Relaxed structures: amorphous SiO2/HfO2 with an oxide layer of 50% Sr and 50% Th

Each slab has the added oxide between SiO2 below and HfO2 above. Learned potentials melted, quenched and relaxed it. DFT then relaxed only its middle, for up to 12 steps.

A slab (Hf24O108Si24Sr4Th4), relaxed in r2SCAN:
164
Lattice="10.5 0 0 0 10.5 0 0 0 29" pbc="T T F"
O 6.786 10.088 5.097
O 1.712 0.873 5.225
O 9.535 0.22 5.302
O 4.285 0.281 5.29
O 4.627 8.132 5.356
O 3.583 2.873 5.649
O 4.343 5.45 5.604
O 7.779 2.079 5.656
O 2.183 6.984 5.672
Si 5.308 9.598 5.708
Si 8.001 0.454 5.835
Si 3.167 1.306 5.858
Si 0.483 0.132 6.037
O 9.868 6.897 5.981
Si 3.774 6.914 6.068
O 8.024 4.979 6.248
O 0.832 9.074 6.31
Si 4.42 4.039 6.432
Si 0.841 7.464 6.46
Si 7.532 3.424 6.58
O 5.934 3.531 6.638
Si 8.569 6.41 6.871
O 7.524 7.674 7.112
O 5.565 9.463 7.305
O 7.997 10.326 7.364
O 0.487 0.898 7.484
O 3.092 1.121 7.463
O 3.866 6.94 7.712
O 8.294 2.97 7.931
O 3.903 4.361 7.946
Si 7.041 9.083 7.866
O 1.005 6.893 7.983
Si 1.804 0.98 8.428
O 9.058 6.115 8.381
Si 8.471 4.439 8.771
Si 3.947 5.738 8.819
O 6.898 4.816 8.89
O 1.9 10.161 9.337
O 7.121 8.927 9.43
O 1.807 2.147 9.601
Si 1.264 6.725 9.561
O 2.564 5.763 9.702
O 5.053 6.099 9.943
O 9.11 4.152 10.215
Si 6.503 5.498 10.296
O 1.628 8 10.418
O 0.163 6.071 10.592
Si 1.337 9.553 10.739
O 7.814 6.361 10.775
O 6.166 0.432 10.914
Si 6.646 9.355 10.909
O 10.24 9.872 10.903
Si 2.494 2.336 11.082
Si 9.216 5.546 11.084
O 3.253 3.753 11.182
O 3.7 1.267 11.317
O 6.362 4.347 11.391
O 5.466 8.405 11.43
O 7.889 9.089 11.926
Si 5.11 1 12.023
O 2.059 9.867 12.124
O 1.372 2.347 12.305
Si 9.334 9.833 12.279
Th 2.62 5.291 12.551
O 9.325 5.332 12.67
O 8.821 0.768 12.795
O 5.646 2.371 12.835
Si 5.924 3.982 12.887
O 2.991 7.261 13.334
O 5.204 10.489 13.275
O 4.734 4.955 13.364
O 10.119 8.953 13.406
Th 5.339 8.089 13.604
O 7.21 6.727 13.752
O 7.231 4.131 13.896
Si 8.238 5.508 13.9
Si 1.251 2.47 13.977
Th 1.772 9.18 14.236
O 2.027 3.919 14.251
Th 7.327 0.831 14.467
O 1.9 1.112 14.669
O 10.341 2.634 14.746
O 3.907 8.945 15.223
O 6.562 9.23 15.221
O 9.009 5.555 15.292
O 9.109 0.289 15.534
Sr 8.742 8.248 16.027
O 0.94 8.045 16.068
O 6.42 2.015 16.189
Sr 3.726 1.535 16.338
Hf 10.313 1.547 16.548
Sr 0.651 5.211 16.475
Sr 7.099 4.475 16.562
Hf 5.051 8.634 16.921
O 1.405 2.788 17.138
O 6.476 7.159 17.073
O 8.915 2.723 17.398
O 3.546 7.311 17.421
O 0.461 10.4 17.626
O 3.143 9.967 17.728
O 5.486 10.464 17.66
Hf 1.604 8.63 17.915
O 8.915 6.625 17.969
O 8.273 10.321 18.011
Hf 6.921 1.308 18.137
O 3.811 3.173 18.105
O 1.435 6.623 18.583
O 6.834 3.364 18.692
Hf 6.96 6.952 19.049
Hf 1.798 3.025 19.077
O 0.17 4.474 19.152
O 5.28 8.302 19.152
O 5.39 5.561 19.28
Hf 3.598 6.69 19.311
O 0.089 1.835 19.381
Hf 8.989 3.308 19.402
O 0.121 8.591 19.401
Hf 4.209 10.293 19.435
Hf 9.671 10.403 19.375
Hf 10.08 6.578 19.529
O 5.459 1.438 19.648
Hf 4.979 3.503 19.597
O 2.8 1.418 19.929
O 8.163 1.458 19.945
O 2.922 4.759 19.94
O 2.845 8.55 19.915
O 8.206 5.209 19.959
O 8.074 8.305 19.978
O 4.129 3.232 21.566
O 9.38 3.228 21.562
O 4.13 6.731 21.564
O 9.379 6.727 21.562
O 4.129 10.229 21.565
O 9.379 10.227 21.563
O 1.601 3.228 21.761
O 6.852 3.227 21.759
O 1.601 6.73 21.759
O 6.85 6.728 21.758
O 1.601 10.23 21.76
O 6.85 10.228 21.758
Hf 2.713 1.479 22.049
Hf 7.963 1.478 22.045
Hf 2.714 4.981 22.049
Hf 7.965 4.978 22.045
Hf 2.715 8.48 22.047
Hf 7.963 8.479 22.045
Hf 0.127 3.227 23.148
Hf 5.378 3.228 23.15
Hf 0.126 6.727 23.148
Hf 5.377 6.727 23.148
Hf 0.128 10.227 23.149
Hf 5.378 10.227 23.149
O 4.08 1.481 23.523
O 9.329 1.481 23.52
O 4.08 4.984 23.524
O 9.33 4.979 23.521
O 4.081 8.481 23.524
O 9.33 8.479 23.52
O 1.272 1.477 23.572
O 6.522 1.478 23.571
O 1.271 4.978 23.57
O 6.522 4.977 23.57
O 1.272 8.478 23.572
O 6.523 8.477 23.568

A slab (Hf24O108Si24Sr4Th4), relaxed in r2SCAN:
164
Lattice="10.5 0 0 0 10.5 0 0 0 29" pbc="T T F"
O 10.209 9.089 5.106
O 7.659 10.104 5.096
O 9.969 1.146 5.193
O 5.818 1.536 5.21
O 5.078 9.391 5.171
O 4.571 6.675 5.287
O 2.568 8.235 5.306
O 1.618 2.688 5.456
Si 9.177 10.267 5.626
Si 6.171 0 5.672
O 4.926 4.071 5.657
O 2.42 5.132 5.697
O 7.561 3.459 5.845
Si 4.148 8.184 5.76
Si 1.2 8.951 5.82
O 1.77 10.483 5.832
Si 0.911 1.338 5.962
Si 6.017 2.934 6.05
Si 4.015 5.354 6.075
Si 1.333 4.062 6.291
O 10.188 4.301 6.297
Si 8.727 3.839 6.935
O 0.701 8.116 7.124
O 6.209 0.022 7.302
O 9.097 10.41 7.266
O 4.386 8.223 7.383
O 0.667 1.459 7.562
O 5.759 2.565 7.621
O 4.184 5.686 7.684
O 1.819 3.884 7.812
O 8.077 5.046 7.796
O 8.884 2.545 7.908
Si 9.695 1.157 8.152
Si 5.887 1.155 8.412
Si 4.749 7.035 8.443
O 1.013 6.201 8.678
O 6.361 6.863 8.653
Si 0.97 7.788 8.659
Si 7.571 5.841 9.056
O 2.356 8.451 9.12
Si 1.236 4.691 9.177
O 4.592 0.825 9.358
O 7.133 1.108 9.462
O 9.883 0.876 9.706
O 8.723 6.722 9.716
O 10.441 8.507 9.67
O 10.265 4.292 9.818
O 7.862 9.103 9.932
O 4.383 7.274 9.992
O 7.514 4.647 10.222
O 2.299 4.721 10.384
Si 9.069 8.126 10.433
Si 3.112 8.148 10.502
Si 7.312 10.45 10.583
Si 9.044 4.325 10.938
Si 4.46 0.413 10.951
O 3.505 9.56 11.145
Si 9.699 1.27 11.249
O 5.928 10.256 11.363
O 9.118 2.767 11.477
O 2.352 7.187 11.55
O 8.387 0.391 11.733
Si 2.552 5.526 11.822
O 9.164 8.054 12.015
O 0.513 0.918 12.061
O 3.999 1.411 12.055
O 4.005 5.097 12.316
O 8.964 5.16 12.297
Sr 6.255 5.849 12.295
O 1.393 5.245 12.899
O 5.693 7.812 13.289
Si 0.656 0.33 13.65
O 0.93 9.218 13.607
Sr 3.217 3.084 13.683
Th 10.484 7.031 13.734
Sr 3.46 9.779 13.705
Sr 8.938 3.193 14.128
O 9.707 0.762 14.238
O 6.891 1.692 14.223
Th 7.729 10.065 14.168
O 1.945 1.044 14.261
Si 5.391 7.959 14.876
O 8.852 8.176 14.96
O 9.613 5.344 15.106
O 5.669 9.584 15.055
O 3.803 7.769 15.235
O 4.724 3.192 15.721
O 2.081 3.78 15.725
O 1.156 6.76 15.836
O 6.285 6.95 15.758
Hf 6.408 2.079 16.111
O 7.73 3.495 16.225
O 7.772 0.352 16.306
Hf 0.572 4.838 16.399
Th 8.194 7.132 16.906
Hf 3.395 3.324 17.237
Th 2.858 7.397 17.263
O 10.249 3.125 17.474
O 4.678 1.521 17.631
O 4.236 9.147 17.834
O 2.11 1.934 17.931
O 2.07 5.177 17.915
O 6.868 8.823 17.927
O 1.671 9.286 17.852
O 7.123 5.406 18.038
O 9.804 5.652 17.979
O 7.264 1.966 18.186
Hf 8.352 3.788 18.234
Hf 8.112 10.408 18.217
O 9.384 8.695 18.253
Hf 3.15 0.224 18.406
O 4.616 3.817 18.863
O 4.451 6.929 19.026
O 9.803 0.532 19.167
Hf 0.513 2.176 19.293
Hf 5.55 8.79 19.415
Hf 0.429 9.171 19.406
Hf 5.667 1.964 19.473
Hf 0.643 5.301 19.51
Hf 5.76 5.485 19.502
O 9.699 3.726 19.806
O 1.298 7.263 19.773
O 6.934 0.117 19.888
O 4.444 0.254 19.885
O 1.708 0.278 19.951
O 1.764 3.692 20.004
O 6.93 3.691 19.981
O 6.823 7.221 20.035
O 0.482 1.968 21.593
O 5.732 1.971 21.597
O 0.487 5.471 21.595
O 5.735 5.469 21.596
O 0.485 8.973 21.596
O 5.735 8.972 21.597
O 3.01 1.971 21.795
O 8.261 1.969 21.792
O 3.014 5.469 21.793
O 8.263 5.47 21.79
O 3.013 8.971 21.793
O 8.262 8.97 21.799
Hf 1.899 0.219 22.078
Hf 7.15 0.22 22.082
Hf 1.9 3.72 22.079
Hf 7.149 3.72 22.079
Hf 1.902 7.22 22.079
Hf 7.151 7.219 22.081
Hf 4.485 1.969 23.184
Hf 9.736 1.968 23.18
Hf 4.487 5.468 23.183
Hf 9.736 5.468 23.18
Hf 4.487 8.97 23.182
Hf 9.739 8.969 23.184
O 0.535 0.221 23.552
O 3.342 0.22 23.606
O 5.783 0.221 23.555
O 8.593 0.222 23.608
O 0.532 3.719 23.55
O 3.34 3.72 23.608
O 5.782 3.719 23.553
O 8.591 3.72 23.603
O 0.534 7.221 23.551
O 3.343 7.22 23.605
O 5.784 7.218 23.553
O 8.593 7.217 23.607

A slab (Hf24O108Si24Sr4Th4), relaxed in r2SCAN:
164
Lattice="10.5 0 0 0 10.5 0 0 0 30" pbc="T T F"
O 7.376 3.233 5.247
O 6.539 0.26 5.656
Si 7.037 1.801 6.033
O 9.09 5.178 6.148
O 6.461 5.6 6.202
Si 7.638 4.477 6.288
O 8.537 1.467 6.56
O 10.352 9.984 6.617
O 4.227 7.091 6.661
O 6.605 8.215 6.72
O 0.634 2.072 6.841
O 5.668 2.308 6.772
O 10.481 7.232 6.876
Si 6.073 9.755 6.872
Si 5.798 6.813 7.031
O 4.453 9.65 7.009
Si 9.944 0.983 7.147
O 2.06 8.692 7.143
O 3.15 3.108 7.238
O 0.946 4.693 7.249
Si 10.15 5.696 7.273
Si 0.469 8.68 7.393
Si 3.575 8.362 7.479
Si 1.544 3.213 7.579
O 7.687 3.846 7.786
Si 4.573 2.698 7.898
O 6.627 10.364 8.288
O 5.784 6.479 8.638
O 9.738 0.863 8.748
O 5.279 3.87 8.813
O 9.519 5.755 8.766
O 4.537 1.378 8.854
O 0.088 8.867 8.975
O 3.736 7.984 9.068
O 1.504 2.949 9.166
Si 6.876 3.673 9.171
Si 5.978 0.838 9.42
O 6.955 2.108 9.684
Si 10.414 10.277 9.736
Si 4.9 7.111 9.832
O 1.349 0.437 10.098
O 7.721 4.572 10.209
Si 8.934 5.718 10.277
Si 1.495 2.021 10.48
O 4.598 5.858 10.812
O 5.621 8.219 10.778
O 5.51 0.255 10.884
O 8.221 6.986 10.955
O 9.509 10.028 11.053
O 10.313 5.493 11.169
O 0.142 2.453 11.291
O 2.753 2.171 11.443
Si 5.107 9.415 11.748
O 1.274 7.63 12.155
O 3.494 9.353 12.171
Si 5.011 5.561 12.37
Si 0.389 6.263 12.501
O 8.592 3.503 12.587
Si 9.849 10.166 12.627
Si 9.896 2.593 12.685
O 6.611 5.07 12.71
O 0.967 10.162 12.81
O 4.206 4.306 12.883
Si 2.027 8.884 12.893
O 5.064 6.942 13.133
Th 7.6 7.402 13.078
O 6.041 9.477 13.069
O 9.341 1.134 13.162
Th 3.987 2.189 13.222
O 1.477 5.268 13.211
Si 7.302 3.814 13.507
O 9.634 6.503 13.482
O 6.299 2.548 13.645
O 8.939 9.245 13.554
O 0.33 3.013 13.928
Si 1.336 4.213 14.42
O 2.25 8.726 14.456
Sr 7.353 0.454 14.588
O 2.694 3.434 14.801
O 4.159 0.707 14.942
Sr 4.513 8.374 14.862
O 7.855 4.232 14.987
O 7.02 7.119 15.297
O 0.573 4.921 15.671
Sr 1.66 10.446 16.151
Hf 9.267 4.627 16.331
O 6.254 9.705 16.396
Sr 4.321 4.245 16.477
O 3.966 6.628 16.502
Hf 4.846 0.619 16.849
O 6.161 2.185 17.062
O 9.668 2.955 17.146
O 3.256 1.974 17.268
Th 6.803 7.712 17.343
O 8.823 8.451 17.439
O 3.756 9.388 17.383
O 1.16 8.53 17.482
Hf 2.986 7.535 17.91
O 8.89 5.821 17.992
Hf 10.248 7.581 18.436
O 1.063 0.747 18.522
O 1.371 6.244 18.456
O 8.346 0.907 18.619
O 6.527 4.534 18.734
O 3.277 4.421 18.825
O 4.951 0.832 18.902
Hf 10.047 2.076 18.904
Hf 6.609 2.327 19.022
O 4.778 7.167 19.012
Hf 3.169 2.337 19.17
O 6.924 8.852 19.531
O 1.176 3.175 19.643
O 8.5 3.209 19.807
O 2.655 8.701 19.859
O 4.939 3.082 20.021
Hf 8.234 5.127 19.964
Hf 4.895 5.18 20.029
O 10.069 8.874 19.976
Hf 1.514 5.103 20.056
Th 4.782 9.437 20.084
Hf 1.268 10.095 20.162
Hf 8.318 10.137 20.153
O 10.091 5.973 20.455
O 2.924 0.848 20.639
O 6.75 0.877 20.692
O 10.07 0.89 20.687
O 6.646 6.102 20.722
O 3.126 6.027 20.767
O 1.348 4.901 22.314
O 4.842 4.902 22.313
O 8.345 4.906 22.308
O 1.342 10.152 22.311
O 4.851 10.153 22.309
O 8.341 10.154 22.311
O 1.344 2.177 22.511
O 4.847 2.177 22.504
O 8.345 2.182 22.495
O 1.347 7.427 22.506
O 4.845 7.429 22.502
O 8.344 7.43 22.504
Hf 3.094 1.065 22.794
Hf 6.597 1.062 22.793
Hf 10.092 1.065 22.795
Hf 3.096 6.312 22.799
Hf 6.594 6.314 22.794
Hf 10.095 6.316 22.794
Hf 4.847 3.647 23.896
Hf 8.345 3.648 23.89
Hf 1.345 3.65 23.898
Hf 1.345 8.899 23.894
Hf 4.846 8.898 23.894
Hf 8.344 8.899 23.895
O 3.096 2.499 24.322
O 6.599 2.498 24.319
O 10.09 2.501 24.321
O 3.094 4.94 24.272
O 6.593 4.939 24.264
O 10.093 4.942 24.265
O 6.593 7.748 24.321
O 3.097 7.751 24.322
O 10.095 7.75 24.32
O 3.095 10.191 24.263
O 6.594 10.191 24.269
O 10.09 10.192 24.266

A slab (Hf24O108Si24Sr4Th4), relaxed in r2SCAN:
164
Lattice="10.5 0 0 0 10.5 0 0 0 30" pbc="T T F"
O 6.931 1.698 5.488
O 6.355 4.455 5.718
O 7.755 9.486 5.712
O 8.863 3.273 5.837
O 6.727 7.056 5.987
Si 7.271 3.165 6.132
O 9.401 7.14 6.075
Si 6.895 0.259 6.29
O 0.881 2.665 6.325
O 5.298 10.439 6.292
O 4.234 6.1 6.402
Si 8.002 7.991 6.374
Si 5.842 5.8 6.533
O 1.516 6.285 6.541
O 3.029 1.208 6.91
O 3.01 3.944 6.932
Si 10.006 3.238 6.974
Si 2.876 5.554 7.126
Si 10.464 6.344 7.081
Si 2.219 2.569 7.244
O 10.113 4.796 7.42
Si 4.367 0.51 7.495
O 7.133 3.147 7.745
O 7.339 0.576 7.848
O 8.03 8.326 7.958
O 6.109 5.636 8.12
O 9.803 2.257 8.293
O 5.075 1.674 8.398
O 10.271 7.116 8.505
O 4.183 9.731 8.457
Si 6.678 1.872 8.615
O 2.779 5.827 8.726
O 1.797 2.549 8.824
Si 8.895 7.682 9.163
Si 0.364 1.903 9.434
O 1.533 8.535 9.377
Si 6.425 6.385 9.536
O 5.948 7.944 9.512
O 0.612 0.365 9.739
O 8.026 6.498 9.82
Si 2.258 7.112 9.761
Si 4.652 8.892 9.779
O 7.373 1.833 10.064
O 9.461 8.8 10.183
O 3.662 7.734 10.294
Si 0.513 9.351 10.369
O 10.056 2.497 10.738
O 5.849 5.42 10.704
O 1.507 6.352 10.9
O 4.842 10.017 10.945
Si 8.47 2.338 11.165
Sr 2.956 4.511 11.507
O 7.823 3.725 11.647
Si 6.321 4.363 11.894
O 0.863 9.345 11.926
O 5.125 3.326 12.104
O 8.591 1.168 12.338
Si 5.08 9.881 12.546
O 0.888 4.499 12.692
O 5.722 8.465 12.854
O 6.106 0.576 13.064
Sr 1.106 7.04 13.109
O 6.499 5.139 13.296
O 3.422 6.126 13.324
O 3.711 10.136 13.422
Si 7.653 0.545 13.521
Sr 0.847 0.6 13.576
O 8.151 9.585 13.969
Si 0.622 4.071 14.178
Th 5.218 6.741 14.153
O 9.628 3.363 14.375
Sr 5.565 2.892 14.534
O 1.646 2.89 14.648
O 7.726 1.633 14.757
O 0.618 5.454 15.106
Si 3.634 10.334 15.092
Si 8.398 8.637 15.31
O 3.915 1.395 15.392
O 7.542 7.22 15.434
O 9.999 8.506 15.374
O 2.079 10.02 15.447
Si 9.035 2.363 15.502
O 4.846 9.475 15.753
O 10.085 1.199 15.88
O 6.159 4.835 16.004
O 2.982 4.855 16.4
O 4.63 7.039 16.421
O 7.775 9.384 16.616
O 8.467 3.298 16.721
Th 2.482 2.599 16.783
Hf 7.939 5.401 16.896
Hf 1.176 5.793 17.012
Hf 5.998 8.446 17.059
Th 0.23 9.742 17.213
Hf 4.7 5.198 17.349
O 4.734 3.129 17.514
O 0.668 3.908 17.489
O 9.73 6.285 17.527
O 1.585 7.951 17.721
O 1.796 0.81 17.995
O 6.56 6.533 17.954
O 5.819 0.876 18.626
O 9.34 0.627 18.66
O 8.175 4.829 18.838
O 2.515 5.892 18.784
O 5.562 8.521 18.984
Th 9.41 2.887 19.064
O 9.368 8.366 19.056
Hf 5.55 2.711 19.366
O 2.532 3.053 19.381
O 5.153 4.825 19.402
Hf 2.245 8.101 19.629
Hf 9.38 6.44 19.657
Hf 5.807 6.644 19.944
O 0.943 9.709 19.918
O 3.471 9.757 19.926
Hf 2.214 0.945 19.956
O 0.08 4.658 20.037
Hf 5.509 10.246 20.145
Hf 2.002 4.724 20.25
Hf 9.273 9.961 20.239
O 7.382 2.472 20.283
O 4.251 1.696 20.549
O 0.705 7.083 20.539
O 0.454 1.842 20.574
O 7.633 6.966 20.58
O 3.945 7.176 20.576
O 7.385 9.774 20.584
O 2.276 0.605 22.16
O 5.779 0.606 22.159
O 9.274 0.6 22.157
O 9.279 5.849 22.156
O 2.27 5.854 22.158
O 5.777 5.856 22.155
O 2.277 3.13 22.348
O 5.776 3.132 22.346
O 2.276 8.38 22.349
O 5.776 8.382 22.347
O 9.277 8.377 22.349
O 9.276 3.125 22.352
Hf 0.526 2.012 22.64
Hf 4.026 2.015 22.641
Hf 7.525 2.012 22.642
Hf 0.525 7.26 22.642
Hf 4.024 7.266 22.638
Hf 7.525 7.264 22.636
Hf 2.276 4.598 23.74
Hf 5.776 4.599 23.737
Hf 9.276 4.597 23.74
Hf 2.276 9.847 23.741
Hf 5.777 9.848 23.74
Hf 9.276 9.846 23.74
O 0.524 0.637 24.112
O 4.026 0.64 24.111
O 7.526 0.639 24.116
O 0.523 5.888 24.116
O 4.024 5.89 24.108
O 7.525 5.891 24.108
O 0.527 3.447 24.166
O 4.026 3.449 24.166
O 7.523 3.449 24.166
O 0.526 8.696 24.168
O 4.027 8.698 24.168
O 7.525 8.698 24.163

A slab (Hf24O108Si24Sr4Th4), relaxed in r2SCAN:
164
Lattice="10.5 0 0 0 10.5 0 0 0 29" pbc="T T F"
O 0.493 5.216 5.08
O 2.573 7.153 5.268
O 10.473 7.84 5.522
O 10.097 2.412 5.683
Si 1.056 6.641 5.705
O 5.292 7.533 5.787
O 3.752 9.564 5.82
O 7.954 8.522 5.933
Si 0.107 3.94 6.072
O 7.368 5.939 6.147
Si 3.743 7.962 6.12
O 5.491 1.182 6.286
Si 6.806 7.455 6.403
O 10.063 10.273 6.41
Si 9.496 8.738 6.475
O 2.925 1.389 6.559
Si 4.159 0.345 6.712
O 8.011 1.134 6.82
Si 9.605 1.288 6.791
O 1.523 3.655 6.776
O 6.892 3.44 6.94
O 9.396 4.462 7.009
Si 6.64 1.864 7.217
Si 7.82 4.749 7.173
O 1.114 6.364 7.297
Si 2.595 2.684 7.449
O 3.295 7.754 7.684
O 3.906 3.559 7.768
O 6.683 7.696 8.015
O 9.544 8.254 8.036
O 5.128 5.672 8.236
O 4.412 10.347 8.248
O 10.08 1.79 8.285
Si 2.109 6.927 8.429
O 7.615 5.301 8.691
O 6.284 1.548 8.783
O 2.072 2.208 8.885
Si 4.027 4.717 8.889
Si 6.416 6.373 8.899
O 2.698 5.624 9.162
Si 5.526 0.155 9.446
Si 0.615 2.077 9.506
O 1.085 7.704 9.491
Si 10.032 8.233 9.533
O 6.662 9.536 9.877
O 9.835 9.669 10.225
O 0.03 3.361 10.347
O 4.403 4.116 10.313
O 6.349 6.964 10.406
O 8.826 7.483 10.356
O 0.914 0.972 10.64
O 4.868 0.746 10.777
Si 7.319 8.26 10.767
Sr 6.201 2.828 11.031
Si 10.159 0.245 11.372
O 9.012 1.46 11.39
Si 9.661 2.963 11.698
O 3.387 8.812 11.677
O 8.379 3.986 11.826
Sr 2.807 4.188 12.26
O 7.595 8.684 12.273
O 1.769 6.635 12.388
O 4.276 6.481 12.742
Si 3.031 7.582 12.665
Th 3.8 0.23 12.819
Sr 10.059 7.429 12.826
O 10.472 10.159 12.816
O 2.268 1.67 13.033
O 0.013 2.951 13.02
O 4.802 2.761 13.104
O 6.707 5.539 13.06
Si 7.871 4.476 13.339
O 6.05 0.671 13.715
Si 5.467 6.296 13.86
O 7.269 3.135 14.015
O 9.154 5.2 14.011
O 2.922 8.425 14.103
Si 5.88 2.248 14.204
O 5.936 7.711 14.43
Th 0.568 1.247 14.565
Th 7.427 9.388 14.615
O 4.859 5.254 14.929
O 9.232 8.122 14.872
O 8.853 0.736 15.171
O 2.93 0.476 15.289
O 1.069 5.14 15.314
Si 9.985 4.848 15.445
O 9.717 3.283 15.698
O 5.503 2.174 15.761
Hf 2.715 9.015 16.029
O 0.761 9.126 16.214
Th 3.189 4.991 16.378
O 9.2 5.817 16.517
O 4.872 9.584 16.6
O 7.662 8.655 16.794
Hf 4.183 1.146 16.892
O 0.341 1.307 16.899
Hf 8.814 1.84 16.91
O 3.083 7.271 16.941
Hf 9.633 7.985 16.865
O 3.175 2.871 17.143
O 6.041 6.486 17.565
O 7.428 0.569 17.655
O 7.832 3.41 17.821
Hf 5.94 8.405 17.907
O 2.597 10.271 17.888
Hf 7.638 5.475 18.079
O 0.785 7.099 18.083
O 3.612 5.332 18.493
Hf 0.728 0.331 18.591
O 9.719 9.506 18.63
O 8.629 7.106 18.653
O 4.588 1.052 18.89
Hf 2.695 7.049 18.98
O 9.538 1.615 19.063
O 9.609 4.71 19.2
O 4.252 8.42 19.183
Hf 8.024 10.478 19.388
Sr 3.707 3.279 19.617
Hf 10.257 6.463 19.632
O 6.798 8.958 19.73
Hf 8.458 3.225 19.821
Hf 3.5 10.188 19.828
O 7.068 4.851 19.932
O 1.896 1.301 19.972
O 1.795 8.771 20.027
O 7.128 1.674 20.127
O 1.557 5.542 20.062
O 0.032 3.383 21.641
O 0.029 6.882 21.642
O 0.031 10.381 21.645
O 5.28 10.384 21.649
O 5.28 3.388 21.651
O 5.28 6.884 21.652
O 2.562 3.379 21.846
O 7.811 3.381 21.837
O 2.561 6.882 21.847
O 7.807 6.878 21.843
O 2.56 10.381 21.849
O 7.81 10.38 21.835
Hf 1.448 1.63 22.131
Hf 6.695 1.63 22.127
Hf 1.448 5.131 22.127
Hf 6.693 5.128 22.134
Hf 1.447 8.63 22.13
Hf 6.695 8.631 22.129
Hf 4.033 3.38 23.238
Hf 9.283 3.378 23.226
Hf 4.033 6.881 23.239
Hf 9.284 6.877 23.228
Hf 4.035 10.381 23.237
Hf 9.281 10.378 23.227
O 0.079 1.633 23.601
O 5.33 1.634 23.603
O 0.079 5.128 23.598
O 5.33 5.131 23.613
O 0.08 8.627 23.602
O 5.332 8.633 23.608
O 2.888 1.631 23.663
O 8.137 1.628 23.65
O 2.887 5.131 23.658
O 8.138 5.126 23.656
O 2.889 8.631 23.662
O 8.139 8.631 23.651

A slab (Hf24O108Si24Sr4Th4), relaxed in r2SCAN:
164
Lattice="10.5 0 0 0 10.5 0 0 0 29" pbc="T T F"
O 1.396 0.926 5.028
O 4.021 1.155 5.069
O 2.792 8.955 5.075
O 6.609 2.054 5.223
O 0.823 3.657 5.333
Si 2.76 0.124 5.488
O 9.337 1.757 5.475
O 4.261 6.503 5.525
O 4.731 3.863 5.598
Si 0.438 2.083 5.718
Si 5.057 2.26 5.756
O 1.676 6.366 5.922
Si 2.963 7.455 5.905
O 9.622 5.495 6.134
Si 7.914 2.068 6.228
Si 0.707 5.04 6.272
Si 5.08 5.308 6.323
O 6.716 5.609 6.336
O 8.079 3.522 6.932
Si 8.201 5.135 6.905
O 2.84 0.066 7.107
O 0.707 1.94 7.3
O 7.493 1.018 7.419
O 5.08 1.998 7.369
O 3.342 8.028 7.383
O 5.368 9.921 7.682
O 1.086 4.467 7.784
O 4.499 5.243 7.852
Si 3.788 9.513 7.876
Si 6.01 0.874 8.098
O 8.447 5.785 8.362
Si 0.792 3.009 8.503
O 8.773 8.383 8.78
O 1.183 8.705 8.91
Sr 9.956 10.228 8.888
O 9.933 3.072 9.377
Si 4.113 5.757 9.35
Si 8.88 6.959 9.445
O 3.61 9.675 9.441
O 1.978 2.493 9.454
O 2.576 6.318 9.491
O 5.882 0.917 9.714
O 5.196 6.851 9.829
Si 1.401 7.435 9.823
O 10.446 6.683 10.048
O 4.236 4.472 10.328
O 6.44 9.011 10.506
O 7.78 6.783 10.66
Si 6.302 7.417 10.92
Si 2.888 9.623 10.868
O 1.83 0.353 11.03
O 8.506 1.771 11.032
Si 1.989 1.982 11.006
Si 9.645 2.956 10.985
Si 5.699 10.338 10.954
O 2.181 8.185 11.213
O 6.072 2.966 11.504
O 0.583 2.526 11.639
Si 4.564 3.593 11.643
O 3.393 2.401 11.655
O 4.257 10.004 11.721
O 8.973 4.203 11.756
Si 7.222 1.982 12.061
O 6.525 0.52 12.215
O 5.707 7.348 12.389
O 4.445 4.359 13.011
Sr 3.481 6.692 13.131
O 7.932 2.54 13.429
Si 8.537 4.121 13.369
O 1.951 4.873 13.681
O 7.498 5.111 14.021
O 9.952 4.155 14.124
Sr 5.912 9.203 14.092
Si 0.653 5.152 14.56
O 0.28 6.712 14.593
O 8.225 9.303 14.637
O 3.295 8.617 14.789
O 0.386 9.891 14.938
O 2.87 1.41 14.976
Th 3.453 3.538 15.033
Hf 9.653 8.264 15.315
O 5.675 3.218 15.485
O 4.282 5.667 15.516
Hf 2.229 10.118 15.461
Sr 8.812 1.025 15.745
O 6.079 0.384 15.849
O 1.167 4.569 16.066
Th 6.561 5.352 16.082
O 8.337 6.875 16.23
O 5.679 7.91 16.282
O 9.458 3.165 16.674
Th 3.425 7.274 16.998
Hf 5.688 2.028 17.157
O 2.17 9.261 17.245
Si 0.045 4.129 17.25
O 9.941 8.745 17.287
O 3.907 3.216 17.41
Hf 6.013 9.528 17.429
O 6.945 3.607 17.703
O 4.487 0.378 17.8
O 10.117 5.607 17.843
O 7.329 0.715 17.901
Hf 8.813 7.268 18.184
O 0.603 0.633 18.364
O 4.503 5.753 18.45
O 0.798 3.608 18.618
O 4.615 8.422 18.611
O 7.364 5.93 18.712
O 1.871 7.144 18.709
O 7.363 8.615 18.749
Hf 0.882 9.094 18.89
Hf 4.015 3.806 19.312
O 5.368 2.231 19.406
Hf 7.691 3.955 19.525
Hf 4.049 0.58 19.743
O 8.844 2.202 19.735
Hf 0.726 5.753 19.692
O 10.133 7.539 19.681
Hf 7.858 0.38 19.781
Hf 0.606 1.87 19.759
O 2.703 2.14 19.836
Th 5.696 7.032 19.875
O 2.382 9.896 20.185
O 9.578 10.06 20.224
O 5.879 4.608 20.301
O 2.474 4.831 20.279
O 9.411 4.783 20.279
O 5.914 10.147 20.283
O 0.686 0.837 21.886
O 4.196 0.837 21.888
O 7.686 0.837 21.889
O 0.69 6.088 21.886
O 4.194 6.085 21.887
O 7.688 6.087 21.887
O 0.69 3.557 22.075
O 4.192 3.555 22.077
O 7.694 3.557 22.079
O 0.686 8.808 22.089
O 4.19 8.807 22.086
O 7.684 8.806 22.087
Hf 2.442 4.671 22.364
Hf 5.943 4.673 22.364
Hf 9.442 4.671 22.365
Hf 2.438 9.919 22.37
Hf 5.938 9.924 22.375
Hf 9.435 9.92 22.372
Hf 0.688 2.084 23.469
Hf 4.19 2.084 23.471
Hf 7.69 2.085 23.473
Hf 0.687 7.33 23.475
Hf 4.189 7.331 23.475
Hf 7.685 7.331 23.476
O 2.438 0.785 23.842
O 9.435 0.785 23.845
O 2.438 6.031 23.841
O 5.939 6.034 23.846
O 9.439 6.034 23.843
O 5.939 0.788 23.851
O 2.439 3.227 23.888
O 5.941 3.231 23.89
O 9.443 3.229 23.895
O 2.438 8.474 23.898
O 5.935 8.478 23.904
O 9.434 8.475 23.899
